Relaxed structures: AuCu on amorphous Al2O3

The learned potential PET-MAD made the oxide and the electrode by melting and quenching. DFT then relaxed the atoms toward forces of 0.1 eV/Å.

A periodic stack of oxide and electrode (Al58Au42Cu42O87), relaxed in r2SCAN:
229
Lattice="10.5 0 0 0 10.5 0 0 0 28.5834" pbc="T T T"
O 9.012 1.881 0.11
Al 1.699 2.54 0.328
O 0.911 6.188 0.271
O 9.139 5.284 0.412
O 6.518 6.196 0.424
O 8.941 7.81 0.361
Al 8.565 9.632 0.461
O 4.451 9.705 0.49
Al 4.825 0.845 0.644
O 3.495 2.05 0.553
O 0.294 3.478 1.023
O 1.872 8.97 1.002
Al 5.205 5.242 1.078
Al 7.551 7.271 1.291
O 1.101 1.02 1.358
O 3.598 5.869 1.367
O 7.079 8.896 1.504
Al 0.055 5.132 1.61
Al 9.293 1.843 1.867
O 8.699 0.142 1.964
O 5.96 0.949 1.995
O 7.952 2.978 2.432
O 5.905 4.526 2.486
Al 2.114 9.049 2.712
Al 7.042 10.123 2.741
O 1.236 5.741 2.824
O 7.53 6.542 2.901
Al 2.918 6.039 2.96
Al 1.123 0.848 3.137
Al 6.551 2.138 3.142
Al 7.783 4.68 3.067
O 9.527 5.023 3.224
O 10.316 2.036 3.338
O 2.805 0.051 3.383
O 0.517 9.602 3.413
O 2.84 7.694 3.62
O 3.452 4.71 3.96
O 6.216 8.973 4.042
O 7.316 0.835 4.12
O 5.235 2.666 4.168
Al 5.267 4.462 4.161
Al 0.25 5.695 4.304
Al 6.733 7.279 4.27
O 7.167 4.301 4.715
O 5.383 6.206 4.703
O 1.527 1.527 5.005
Al 0.144 2.617 4.976
O 0.534 7.272 5.096
Al 0.187 9.054 5.052
Al 2.729 0.287 5.166
O 0.916 4.263 5.234
Al 2.504 7.765 5.453
Al 2.707 4.455 5.59
Al 5.451 9.599 5.571
O 4.387 0.539 5.709
O 7.705 7.321 5.727
Al 7.939 0.862 5.77
O 9.129 2.319 5.834
O 1.82 9.374 5.767
O 9.305 9.831 5.814
Al 5.042 2.205 5.871
O 4.274 8.325 5.945
O 2.948 6.161 6.13
Al 7.824 3.545 6.204
O 3.978 3.513 6.282
Al 4.682 6.632 6.285
O 6.713 2.163 6.458
O 6.901 9.986 6.52
Al 8.172 8.767 6.682
O 8.259 4.763 7.311
Al 7.584 6.339 7.371
O 5.822 6.305 7.494
O 8.427 7.754 8.047
Au 2.369 0.695 9.11
Au 2.31 3.794 9.099
Cu 4.766 6.827 9.117
Cu 4.456 2.099 9.251
Au 4.463 9.4 9.293
Au 2.277 7.704 9.367
Au 0.042 2.136 9.746
Au 0.268 5.799 9.66
Cu 8.662 4.31 9.924
Cu 9.031 7.868 9.952
Au 4.956 4.439 10.149
Au 0.279 9.763 10.155
Au 6.822 2.332 10.302
Au 6.95 6.422 10.472
Cu 8.704 0.618 10.803
Au 6.771 9.251 10.828
Cu 2.707 2.283 11.111
Cu 4.784 0.582 11.156
Au 2.705 5.657 11.288
Cu 2.747 9.498 11.321
Cu 0.67 3.984 11.443
Cu 4.712 7.532 11.387
Cu 0.586 7.581 11.591
Cu 9.095 6.03 11.831
Cu 6.916 4.521 12.128
Au 8.948 2.95 12.157
Cu 8.975 9.029 12.182
Cu 0.695 1.578 12.367
Cu 6.884 0.742 12.539
Au 4.883 2.753 12.497
Cu 3.061 0.769 13.023
Cu 4.905 9.382 12.989
Cu 7.031 6.913 13.139
Au 4.778 5.518 13.246
Au 2.888 7.664 13.227
Au 0.849 9.579 13.201
Au 2.341 3.482 13.427
Au 0.605 5.666 13.477
Au 9.176 0.809 13.866
Cu 8.557 5.029 14.067
Cu 9.351 7.444 14.081
Au 7.036 2.886 14.233
Au 7.274 9.204 14.28
Au 5.125 0.858 14.637
Cu 10.32 3.287 14.599
Au 1.377 1.134 14.99
Cu 2.808 5.696 15.043
Cu 4.378 3.523 15.105
Cu 3.179 9.583 15.101
Au 5.101 7.629 15.175
Au 1.163 7.774 15.44
Cu 9.577 9.464 15.625
Au 6.449 5.196 15.724
Cu 7.45 0.752 15.868
Cu 9.936 5.642 16.033
Cu 7.88 7.364 16.09
Au 1.999 3.494 16.34
Cu 8.435 3.56 16.261
Cu 3.414 1.202 16.55
Cu 5.266 9.801 16.712
Au 9.755 1.359 16.776
Au 5.774 2.376 17.014
Cu 4.061 5.085 17.033
Cu 1.41 9.916 16.968
Cu 3.386 7.962 17.075
Cu 10.029 7.851 17.365
Au 1.586 5.938 17.635
Cu 5.82 6.844 17.64
Cu 8.06 5.482 17.881
Cu 1.38 1.705 18.23
Au 10.282 3.944 18.151
Au 7.435 0.081 18.403
Cu 3.602 2.84 18.452
Au 7.851 2.824 18.817
Au 7.928 7.918 18.794
Au 3.284 0.132 18.878
Au 10.105 10.065 18.934
Au 5.64 4.462 18.953
Au 1.678 8.307 19.062
Au 5.349 8.864 19.185
Cu 10.01 6.372 19.268
Au 3.793 6.489 19.279
Cu 5.5 1.498 19.477
Au 10.203 2.076 20.251
O 2.507 5.366 21.166
O 10.048 6.686 21.213
O 6.062 1.002 21.282
O 5.281 3.789 21.724
Al 1.042 6.011 21.872
O 7.134 6.303 21.908
O 7.822 3.342 21.976
Al 3.842 4.763 22.101
O 7.659 8.676 22.1
Al 8.686 7.233 22.165
Al 6.836 10.199 22.172
Al 6.746 4.668 22.271
Al 9.594 3.254 22.353
Al 6.263 2.261 22.516
Al 6.008 7.577 22.716
O 0.344 4.564 22.76
O 4.461 6.39 22.854
O 5.356 9.299 22.88
O 1.589 7.132 23.173
O 7.446 0.904 23.35
O 3.065 3.867 23.463
O 4.978 1.68 23.836
O 6.415 4.255 23.948
O 9.284 7.019 23.861
O 9.566 2.701 23.982
Al 3.094 6.629 24.134
Al 4.63 10.351 24.065
Al 1.384 4.202 24.17
O 6.615 7.192 24.329
O 2.966 0.342 24.485
Al 3.266 2.302 24.465
Al 8.495 1.543 24.618
Al 0.401 7.07 24.701
Al 6.003 5.609 24.878
O 1.577 2.642 24.956
O 1.631 5.728 25.079
O 3.4 8.217 25.054
O 0.627 8.844 25.239
Al 8.185 7.13 25.323
O 4.362 5.893 25.426
Al 2.247 9.529 25.451
O 9.775 0.759 25.626
O 5.51 10.382 25.613
Al 5.591 1.654 25.819
O 8.174 8.885 25.816
O 7.323 1.888 25.903
O 4.129 2.635 26.01
Al 0.334 2.183 26.11
O 7.237 5.778 26.19
Al 9.771 9.589 26.187
O 9.796 6.872 26.309
Al 4.354 7.369 26.342
Al 6.648 9.43 26.607
O 10.129 3.626 26.71
O 5.728 8.064 27.004
O 2.333 9.725 27.199
O 1.221 1.531 27.519
Al 7.464 1.769 27.741
Al 4.078 3.071 27.735
Al 6.789 5.045 27.674
O 3.247 7.162 27.7
O 5.594 1.728 27.805
O 7.446 10.414 27.85
O 7.569 3.569 27.921
O 10.084 9.762 27.935
Al 9.904 6.638 28.034
O 2.527 4.013 28.057
O 5.1 4.48 28.074
Al 9.354 3.61 28.229
Al 2.529 5.719 28.424
Al 3.196 8.791 28.434
Al 1.131 10.448 28.442

A periodic stack of oxide and electrode (Al58Au42Cu42O87), relaxed in r2SCAN:
229
Lattice="10.5 0 0 0 10.5 0 0 0 28.2206" pbc="T T T"
O 10.058 0.877 0.017
O 2.494 1.619 0.306
O 7.261 2.351 0.266
O 6.896 7.411 0.576
O 2.291 9.656 0.712
Al 8.397 1.107 0.848
Al 2.266 7.825 0.763
Al 0.429 9.823 0.976
O 5.247 3.516 1.11
O 4.189 7.956 1.066
Al 7.069 4.017 1.187
O 0.441 3.013 1.252
Al 1.553 4.491 1.289
O 2.386 6.182 1.47
Al 2.561 0.637 1.738
O 0.615 8.119 1.669
O 10.473 5.236 1.934
Al 7.219 7.1 2.329
O 8.796 0.511 2.399
O 6.802 5.405 2.367
O 0.973 0.332 2.467
O 8.122 3.393 2.461
Al 9.844 3.659 2.485
Al 4.307 3.108 2.559
O 2.819 4.08 2.649
Al 0.027 6.816 2.674
O 3.844 1.352 2.777
Al 4.505 8.216 2.799
Al 2.805 5.787 3.129
O 8.821 7.216 3.098
O 6.236 8.371 3.137
Al 10.105 0.854 3.472
O 4.222 6.657 3.62
O 3.662 9.396 3.84
O 10.283 2.611 3.857
O 5.429 3.484 3.914
Al 7.258 4.29 3.942
O 1.325 6.401 3.867
O 9.062 4.958 4.441
Al 4.056 0.646 4.458
O 5.939 0.329 4.771
Al 6.414 9.09 4.822
O 6.814 5.904 4.928
Al 8.486 6.642 4.859
O 9.939 10.44 4.986
O 3.022 2.476 5.078
O 7.804 2.997 5.207
Al 5.124 6.371 5.207
Al 9.672 3.511 5.31
Al 4.457 3.475 5.449
O 7.926 8.412 5.37
Al 1.136 6.354 5.643
O 10.031 7.177 5.695
O 5.133 8.115 5.679
Al 3.444 8.789 5.671
Al 6.805 1.645 5.785
O 0.909 4.564 5.915
O 4.184 5.101 5.868
Al 9.571 8.884 5.855
O 3.507 0.03 6.093
O 2.299 7.592 6.061
Al 1.7 2.978 6.275
O 0.001 2.29 6.431
O 5.254 2.236 6.45
Al 9.662 0.764 6.651
O 7.922 0.853 6.837
O 9.991 9.677 7.343
Al 3.967 1.261 7.397
O 2.658 2.445 7.654
Cu 7.503 0.555 8.816
Cu 9.303 9.193 9.09
Au 4.995 10.304 9.135
Cu 0.661 7.215 9.3
Au 2.927 8.473 9.263
Au 5.731 2.437 9.461
Cu 2.508 3.252 9.48
Au 5.148 6.912 9.525
Au 8.7 2.79 9.7
Au 0.645 1.401 9.839
Au 6.932 4.842 9.759
Au 0.281 4.676 9.874
Cu 2.589 5.965 9.89
Au 8.767 6.799 9.89
Cu 7.084 8.862 10.107
Cu 4.439 4.514 10.307
Cu 2.902 0.277 10.67
Cu 8.901 0.447 10.834
Au 0.721 9.268 10.754
Cu 6.471 0.518 11.181
Cu 4.927 8.818 11.295
Au 3.964 2.408 11.72
Cu 2.211 4.334 11.75
Cu 8.768 4.872 11.792
Cu 8.934 8.667 11.753
Au 10.37 2.779 12.149
Au 6.847 6.836 12.082
Au 3.956 6.349 12.234
Au 0.818 6.584 12.168
Au 7.469 2.572 12.432
Cu 5.656 4.43 12.498
Cu 1.185 0.582 12.558
Au 2.699 8.943 12.675
Cu 4.704 0.178 12.852
Cu 6.913 9.316 12.887
Au 9.002 0.424 13.403
Cu 0.248 8.816 13.366
Cu 9.048 6.857 13.464
Cu 4.849 8.299 13.731
Au 2.138 2.672 13.823
Cu 10.395 4.713 13.831
Cu 2.421 5.381 14.044
Au 5.27 2.374 14.166
Au 7.636 4.816 14.236
Cu 5.032 5.822 14.665
Cu 6.832 7.467 14.734
Cu 8.81 8.842 14.883
Cu 7.652 2.294 15.133
Au 10.207 2.407 15.154
Au 0.555 6.901 15.206
Au 3.466 10.439 15.161
Au 6.339 10.377 15.208
Au 0.69 10.337 15.377
Cu 3.664 3.796 15.599
Cu 1.24 4.357 16.015
Cu 8.598 6.608 16.128
Cu 4.795 8.289 16.079
Cu 8.723 0.415 16.25
Cu 2.115 1.859 16.444
Au 3.214 6.147 16.44
Au 6.141 3.981 16.508
Cu 9 4.222 16.462
Cu 4.727 1.794 16.636
Cu 7.349 8.68 16.918
Cu 6.177 6.52 16.983
Au 2.246 8.626 17.032
Cu 9.99 8.558 16.977
Cu 0.079 5.937 17.599
Au 0.3 3.089 18.163
Au 0.799 0.331 18.324
Au 6.203 0.262 18.268
Au 8.083 2.442 18.264
Au 3.096 3.43 18.335
Au 3.502 0.374 18.459
Au 7.921 5.378 18.626
Au 4.885 8.257 18.689
Au 8.769 10.118 18.727
Cu 5.537 2.766 18.869
Au 5.129 5.444 19.052
Au 2.369 6.055 19.151
Cu 7.456 7.901 19.282
Au 10.453 7.877 19.379
Cu 2.42 8.687 19.605
Au 10.357 5.193 19.985
Al 3.524 0.483 21.036
O 4.868 1.803 21.074
O 7.862 8.415 21.215
O 7.756 0.882 21.309
O 2.347 9.677 21.349
O 10.228 3.364 21.531
O 4.895 4.408 21.562
O 10.18 0.622 21.701
O 2.479 1.906 21.675
Al 9.111 2.029 21.775
Al 8.785 9.838 21.79
Al 6.097 0.873 21.916
O 4.933 9.991 21.896
Al 3.909 3.047 21.983
Al 0.911 9.998 22.227
Al 1.267 3.059 22.298
O 5.706 7.133 22.343
Al 7.537 7.086 22.266
O 10.214 8.735 22.511
O 2.472 4.308 22.619
O 7.461 5.266 22.611
Al 5.655 5.396 22.67
Al 4.843 8.569 22.905
O 8.564 2.534 23.439
O 8.372 10.072 23.537
O 6.29 1.411 23.554
O 4.157 2.859 23.838
Al 8.374 4.277 23.802
O 8.146 7.423 23.875
O 0.874 2.685 24.038
O 3.412 8.507 24.004
O 1.288 10.394 23.954
Al 3.394 4.417 24.112
Al 9.418 8.669 24.147
O 4.935 5.337 24.336
Al 7.906 1.056 24.422
O 5.789 8.906 24.389
O 9.789 4.888 24.675
Al 1.919 8.979 24.808
Al 0.623 1.199 24.94
Al 5.268 1.929 24.93
O 0.424 8.086 25.08
Al 0.695 4.009 25.199
Al 7.095 8.052 25.163
O 7.46 4.359 25.354
O 2.263 4.88 25.393
Al 4.366 9.371 25.415
O 4.191 0.65 25.499
O 9.496 0.8 25.498
O 6.777 1.059 25.869
Al 5.812 5.031 25.917
O 8.468 8.881 25.868
O 5.237 3.311 26.342
O 6.691 6.705 26.268
O 2.755 9.416 26.3
O 1.589 1.48 26.351
Al 8.941 4.58 26.435
O 10.327 3.47 26.691
Al 0.22 7.559 26.765
O 5.428 8.938 26.877
Al 9.2 10.199 26.918
Al 3.069 0.64 27.039
Al 2.754 5.506 27.048
O 9.465 6.337 26.977
O 4.488 5.986 27.123
Al 6.25 0.006 27.192
O 1.814 7.023 27.355
Al 7.855 6.569 27.613
O 10.356 9.029 27.637
O 4.888 0.879 27.926
Al 0.907 2.371 27.857
Al 5.55 2.505 27.908
O 2.096 4.157 27.896
O 7.739 4.837 27.931
Al 5.252 7.473 27.908
O 7.761 10.28 28.037

A periodic stack of oxide and electrode (Al58Au42Cu42O87), relaxed in r2SCAN:
229
Lattice="10.5 0 0 0 10.5 0 0 0 28.5339" pbc="T T T"
O 8.712 8.824 0.141
O 0.978 1.1 0.329
O 6.439 0.453 0.375
O 8.641 2.297 0.548
O 6.103 7.825 0.457
Al 6.823 6.257 0.603
Al 7.018 9.282 0.69
Al 9.795 7.568 0.782
Al 10.167 1.82 1.232
Al 3.769 6.36 1.242
Al 2.485 1.746 1.295
O 5.335 5.373 1.33
Al 2.325 9.083 1.481
O 8.366 6.704 1.597
O 0.813 8.038 1.744
Al 7.464 1.3 1.757
O 3.471 3.096 1.976
O 2.647 0.185 2.245
O 6.374 2.563 2.248
O 3.567 7.951 2.203
Al 5.145 3.744 2.268
O 2.507 5.542 2.282
O 0.965 2.461 2.408
O 7.306 9.947 2.369
O 9.247 1.167 2.636
Al 1.4 6.756 2.943
Al 8.632 6.312 3.243
O 10.372 5.979 3.309
Al 2.726 3.922 3.4
Al 0.02 1.643 3.748
O 4.477 4.463 3.795
O 8.255 4.733 3.938
Al 7.218 9.214 3.933
Al 2.69 0.534 3.989
Al 3.944 8.056 4.038
O 8.421 7.81 4.181
O 5.817 8.156 4.191
O 2.069 7.632 4.313
O 3.027 2.217 4.398
O 0.972 0.334 4.519
Al 10.237 4.673 4.538
O 3.719 9.769 4.629
O 1.575 4.626 4.684
O 10.153 2.902 4.864
O 7.256 10.444 5.272
Al 4.721 5.079 5.4
O 4.208 6.793 5.409
O 5.759 2.65 5.6
Al 7.798 4.596 5.668
Al 4.061 2.407 5.869
O 6.354 5.596 5.914
O 9.317 5.676 5.913
Al 5.859 7.413 5.885
Al 8.996 7.443 5.864
Al 1.602 7.678 6.029
O 10.427 8.421 6.012
Al 7.037 1.647 6.172
Al 0.604 10.099 6.154
O 8.21 3.007 6.42
O 3.612 4.086 6.382
Al 1.917 4.638 6.481
Al 3.778 9.895 6.462
O 7.502 7.99 6.628
O 2.138 9.259 6.65
Al 9.967 2.545 6.674
O 3.733 1.041 6.821
O 5.215 8.92 6.78
O 10.237 0.85 6.914
Al 6.851 9.629 6.904
O 1.736 6.286 7.006
O 0.686 3.659 7.219
O 7.005 0.671 7.638
Cu 1.721 6.456 9.068
Cu 0.298 4.19 9.183
Cu 0.549 0.519 9.365
Au 3.768 4.607 9.363
Au 8.25 4.809 9.475
Cu 6.866 0.523 9.611
Au 8.989 2.216 9.595
Au 6.085 3.014 9.588
Cu 7.907 7.31 9.628
Au 10.149 8.593 9.587
Cu 5.921 5.901 9.711
Au 5.448 8.63 9.728
Au 2.346 9.048 9.795
Au 2.127 2.469 9.898
Au 4.223 0.648 10.024
Cu 10.265 6.194 10.534
Cu 3.656 6.839 10.553
Cu 1.865 4.91 11.087
Au 7.683 9.189 11.301
Cu 0.08 2.906 11.549
Cu 4.264 2.933 11.454
Au 9.733 0.414 11.574
Cu 1.874 0.629 11.699
Cu 6.406 4.211 11.809
Cu 5.863 7.157 11.846
Au 6.664 1.435 12.082
Au 8.158 6.065 12.083
Au 3.786 8.735 12.274
Au 10.073 8.1 12.521
Cu 1.907 6.921 12.559
Au 4.067 5.289 12.745
Au 0.088 5.084 13.023
Au 2.165 3.027 13.107
Au 4.059 0.938 13.165
Cu 6.034 9.656 13.204
Au 8.547 3.208 13.335
Au 1.608 9.552 13.737
Cu 8.427 10.016 13.676
Cu 0.127 1.246 13.782
Cu 5.211 3.172 13.8
Cu 6.708 5.171 13.992
Cu 8.275 7.434 14.314
Au 5.6 7.454 14.335
Cu 2.173 5.175 14.609
Cu 6.298 1.087 14.689
Cu 3.092 7.51 14.706
Cu 0.179 3.337 15.049
Cu 2.326 1.211 15.067
Au 0.484 7.048 15.126
Cu 8.895 5.149 15.323
Au 4.286 9.835 15.484
Au 8.675 1.34 15.57
Au 4.525 5.03 15.799
Au 10.08 9.551 15.782
Au 6.798 3.424 15.966
Au 7.134 9.319 15.969
Cu 4.539 2.042 16.145
Cu 6.816 6.202 16.22
Au 2.345 3.383 16.481
Cu 2.039 8.88 16.504
Cu 0.516 1.479 16.706
Cu 8.924 7.329 16.679
Cu 2.544 6.368 16.824
Cu 4.749 7.629 16.802
Cu 0.304 5.179 16.918
Cu 9.22 3.286 17.056
Cu 6.618 1.071 17.28
Cu 2.966 0.571 17.396
Cu 8.131 5.25 17.99
Au 0.618 10.027 18.449
Au 5.131 9.712 18.538
Au 6.905 7.456 18.554
Cu 4.726 1.737 18.823
Au 4.92 4.282 18.768
Au 8.261 9.908 18.774
Cu 9.585 1.623 18.96
Au 7.309 2.916 18.976
Au 2.159 4.863 18.986
Au 1.759 7.607 18.986
Au 1.777 2.141 19.061
Au 9.605 7.161 19.103
Au 4.347 6.954 19.195
Au 10.039 4.168 19.32
Cu 2.917 10.339 19.671
Al 8.764 10.209 21.256
O 10.431 9.347 21.429
O 9.797 1.183 21.515
Al 8.446 2.396 21.623
O 2.611 10.082 21.582
O 7.415 0.853 21.8
O 3.345 6.942 21.752
O 4.894 1.74 21.881
O 7.175 3.676 21.863
Al 0.923 0.291 21.974
O 1.584 2.143 22.013
O 6.839 6.261 22.023
O 5.33 9.12 21.975
Al 3.528 8.652 22.12
O 3.815 3.976 22.226
O 9.681 6.342 22.158
Al 5.541 3.406 22.325
O 9.491 3.721 22.292
O 8.163 8.792 22.296
Al 5.847 0.313 22.388
Al 3.268 2.219 22.389
Al 8.226 5.211 22.374
Al 6.62 7.905 22.423
Al 9.822 8.053 22.399
Al 3.038 5.532 22.733
Al 0.61 3.402 22.84
O 1.339 5.034 23.142
O 0.981 10.445 23.735
Al 10.405 6.033 23.93
O 0.29 7.812 23.91
O 3.238 8.481 23.873
O 5.682 0.338 24.141
O 3.237 1.689 24.081
O 5.632 3.252 24.104
O 8.514 5.63 24.183
O 6.218 7.796 24.204
O 3.947 5.784 24.305
O 0.602 2.753 24.481
Al 4.477 7.459 24.714
Al 1.599 8.874 24.685
Al 1.68 1.172 24.822
Al 4.814 1.818 24.947
Al 7.326 6.614 25.097
Al 4.991 4.554 25.168
O 0.24 5.481 25.68
Al 5.801 9.856 25.677
O 6.059 5.708 25.83
O 2.213 10.164 25.844
O 4.098 3.293 26.008
Al 0.465 3.593 26.063
O 1.99 7.55 26.06
O 4.63 8.495 26.18
O 8.542 7.207 26.288
O 5.029 0.791 26.412
O 7.333 9.639 26.368
O 1.487 1.927 26.529
Al 8.811 8.955 26.848
O 10.322 9.77 26.777
O 9.389 3.785 26.873
Al 9.276 5.672 26.962
Al 2.867 2.92 27.141
Al 1.527 6.14 27.087
Al 3.155 8.326 27.148
O 1.806 4.336 27.207
Al 1.254 0.099 27.323
O 6.361 2.924 27.628
Al 5.414 1.536 27.943
Al 7.952 3.441 27.895
O 7.841 5.235 28.108
O 10.491 6.469 28.09
O 3.042 6.763 28.192
O 2.431 9.447 28.314
O 3.608 1.876 28.371

A periodic stack of oxide and electrode (Al58Au42Cu42O87), relaxed in r2SCAN:
229
Lattice="10.5 0 0 0 10.5 0 0 0 28.0051" pbc="T T T"
O 8.872 5.933 0.033
O 8.225 0.43 0.248
O 7.979 3.046 0.421
Al 4.855 5.225 0.509
O 5.265 3.454 0.746
Al 7.615 7.121 0.659
O 5.852 6.61 0.775
O 3.122 5.41 0.962
O 3.741 8.582 1.04
O 4.566 0.801 1.098
Al 2.114 7.684 1.255
Al 2.919 10.252 1.292
Al 0.75 2.211 1.354
O 0.618 6.487 1.372
O 7.025 8.64 1.624
Al 6.846 3.23 1.689
Al 8.505 0.732 1.919
O 1.544 3.623 1.926
Al 5.297 8.137 1.914
O 2.141 1.244 1.967
O 1.474 9.225 2.013
O 9.855 1.849 2.39
O 8.294 6.692 2.367
O 6.973 1.539 2.506
Al 2.115 5.232 2.528
O 9.213 9.795 2.609
Al 5.349 0.822 2.704
O 6.689 4.477 2.831
Al 10 6.341 2.792
O 2.668 6.948 2.877
Al 8.191 8.425 3.015
Al 2.73 2.611 3.105
O 5.136 9.639 3.054
O 3.309 4.294 3.525
O 5.438 7.224 3.492
Al 0.411 9.234 3.509
O 4.292 1.84 3.683
O 0.587 5.308 3.722
Al 6.559 5.881 3.827
O 9.816 7.779 3.876
Al 10.389 1.743 4.051
O 1.529 2.268 4.387
Al 3.076 7.556 4.484
O 0.024 0.098 4.613
Al 5.753 9.064 4.637
O 7.48 8.499 4.679
O 1.613 8.519 4.788
O 7.968 5.832 5.048
O 9.045 2.304 5.058
Al 3.92 4.705 5.133
O 6.017 0.374 5.178
O 5.589 5.2 5.294
Al 1.026 5.386 5.443
Al 4.719 1.808 5.465
O 2.744 6.031 5.471
O 4.206 8.627 5.463
Al 7.435 1.421 5.621
Al 8.863 7.408 5.612
O 6.319 2.759 5.792
Al 7.09 4.423 5.928
O 3.598 3.219 6.005
Al 2.038 2.27 6.13
O 3.344 0.834 6.242
O 0.051 6.609 6.199
Al 9.966 0.118 6.306
O 0.87 3.872 6.312
Al 0.894 8.17 6.395
O 9.787 8.889 6.464
Al 9.86 2.988 6.612
O 8.347 0.572 6.808
Al 3.535 9.661 6.825
O 0.459 1.514 6.859
O 8.405 3.873 7.002
O 1.983 9.072 7.422
Au 7.662 7.01 8.111
Cu 7.96 9.575 8.057
Au 5.423 8.68 8.351
Cu 7.901 4.244 8.801
Au 9.956 5.785 9.293
Cu 1.697 10.177 9.271
Au 4.211 0.315 9.46
Au 5.744 5.489 9.523
Au 9.757 0.28 9.785
Cu 9.153 8.276 9.832
Au 0.155 3.066 9.893
Au 5.714 2.764 10.018
Au 2.127 5.194 10.004
Au 1.21 7.767 10.033
Au 2.927 2.611 10.101
Au 6.93 0.109 10.18
Cu 3.889 7.389 10.183
Cu 8.232 2.32 10.335
Au 6.569 7.914 10.811
Au 8.092 4.719 11.259
Cu 1.226 1.084 11.436
Au 2.833 9.466 11.653
Au 4.28 5.162 11.791
Cu 0.226 4.984 11.916
Cu 0.174 9.283 11.891
Cu 8.71 0.398 12.199
Cu 2.212 6.91 12.222
Au 8.973 7.178 12.186
Au 5.241 0.182 12.419
Cu 9.686 2.689 12.39
Cu 4.346 2.652 12.537
Cu 4.576 7.712 12.599
Au 7.077 2.416 12.775
Cu 6.562 6.165 12.772
Au 1.603 3.059 13.239
Cu 6.748 8.688 13.323
Cu 0.275 0.758 13.669
Cu 2.994 0.835 13.694
Cu 8.721 4.607 13.738
Au 0.389 6.441 14.033
Au 9.281 9.146 14.116
Au 3.004 5.466 14.212
Au 1.75 9.025 14.222
Au 5.638 4.299 14.288
Cu 4.457 9.301 14.522
Cu 8.074 0.872 14.608
Cu 5.657 1.274 14.798
Cu 9.927 2.827 14.902
Au 8.016 6.806 14.945
Cu 5.383 6.924 14.867
Cu 3.573 2.955 15.006
Cu 7.565 3.068 15.496
Cu 1.539 1.899 15.72
Cu 1.23 4.403 15.737
Au 6.799 9.34 15.823
Au 10.02 0.459 16.197
Cu 9.207 4.849 16.226
Au 3.213 7.519 16.15
Au 3.697 0.585 16.278
Cu 4.109 5.079 16.556
Cu 6.633 5.224 16.578
Cu 5.398 2.852 16.672
Au 0.142 7.021 16.656
Cu 1.567 9.408 16.807
Cu 7.215 1.083 17.049
Cu 5.577 7.516 17.302
Cu 10.462 3.05 17.4
Cu 8.139 7.418 17.411
Cu 2.939 3.08 17.493
Au 7.717 3.428 18.196
Au 1.47 5.044 18.309
Au 1.598 1.011 18.381
Au 3.741 9.193 18.437
Au 9.928 9.051 18.497
Cu 9.367 5.556 18.606
Cu 5.019 4.028 18.729
Cu 1.637 7.668 18.703
Au 7.036 9.385 18.65
Au 9.277 1.191 18.752
Au 4.484 1.516 18.87
Au 3.854 6.328 18.932
Au 6.678 5.954 19.076
Cu 6.939 1.36 19.776
O 9.478 6.289 20.426
Au 5.263 10.037 20.584
Al 9.902 7.967 20.828
O 0.03 0.855 21.053
O 1.08 8.486 21.401
O 2.91 0.448 21.525
O 7.78 2.059 21.534
Al 1.26 10.286 21.561
Al 9.221 5.14 21.71
O 7.467 4.773 21.842
Al 9.486 1.927 21.876
O 5.011 3.188 21.933
O 10.165 3.611 21.871
O 8.791 8.653 21.922
Al 3.656 1.968 21.991
Al 6.735 3.226 22.308
O 0.842 5.998 22.348
O 6.165 7.563 22.287
O 2.633 3.417 22.36
Al 1.153 4.274 22.622
Al 2.009 7.364 22.629
O 3.412 6.083 22.757
O 3.468 8.525 22.832
Al 4.125 4.458 22.928
Al 7.388 8.784 22.903
Al 7.211 6.205 23.11
O 8.988 5.923 23.299
Al 4.687 7.259 23.273
O 1.364 10.422 23.361
Al 3.15 10.143 23.484
O 6.887 10.291 23.51
O 4.061 1.187 23.618
O 9.42 1.346 23.619
O 5.703 5.349 23.563
O 6.641 2.505 24.033
Al 7.734 1.087 24.212
Al 0.007 6.226 24.191
O 0.76 4.544 24.316
O 1.213 7.595 24.343
O 7.462 7.675 24.334
Al 0.32 0.703 24.497
O 4.244 3.812 24.642
Al 4.979 2.221 24.711
O 4.901 7.133 25.098
O 3.148 9.54 25.224
O 1.052 2.091 25.371
Al 5.149 5.313 25.359
Al 0.343 3.694 25.757
O 9.832 6.176 25.838
Al 6.521 7.657 25.821
Al 1.592 8.657 25.778
O 8.06 0.815 25.938
O 0.604 10.174 25.926
O 9.12 3.506 26.144
O 6.798 5.654 26.092
O 4.841 1.43 26.319
Al 8.454 5.173 26.486
O 5.809 9.408 26.472
Al 4.233 10.177 26.452
Al 1.477 1.13 26.84
O 4.212 5.011 26.857
Al 7.468 9.925 27.035
O 1.02 4.726 27.08
O 7.761 8.15 27.114
Al 8.742 1.99 27.27
O 1.425 7.673 27.31
O 2.744 0.033 27.502
O 2.734 2.649 27.522
Al 2.65 4.419 27.547
Al 0.144 6.324 27.521
O 0.095 1.774 27.793
Al 4.377 2.117 27.933
